Relaxed point defects in ThPrYAl4 (Imm2)

Each is one defect in a periodic cell, named by the atoms that it adds and removes. Nearby atoms may have rearranged, and its site needn't be the most stable one. Unless it was free, the lattice is the bulk crystal's, which may come from another functional.

One interstitial H atom (Al8HPr2Th2Y2, net moment 0.9 μB), relaxed in r2SCAN with the lattice free:
15
Lattice="-4.2939 -4.3072 0 4.2976 -4.3109 0 6.4409 6.4607 9.6499" pbc="T T T"
Al -2.143 -4.391 1.203
Al 2.153 -4.393 1.206
Al -2.119 -2.268 2.605
Al 2.127 -2.208 2.605
Pr -0.062 -0.069 3.625
Pr 4.364 -0.1 3.625
H 6.447 -0.086 4.866
Y 2.155 -2.465 6.033
Y 6.444 -2.014 6.033
Al 4.124 -0.084 6.935
Al 4.472 4.223 6.935
Al 4.298 2.069 8.329
Al 8.594 2.068 8.334
Th 6.447 -0.086 9.586
Th 6.445 4.223 9.598
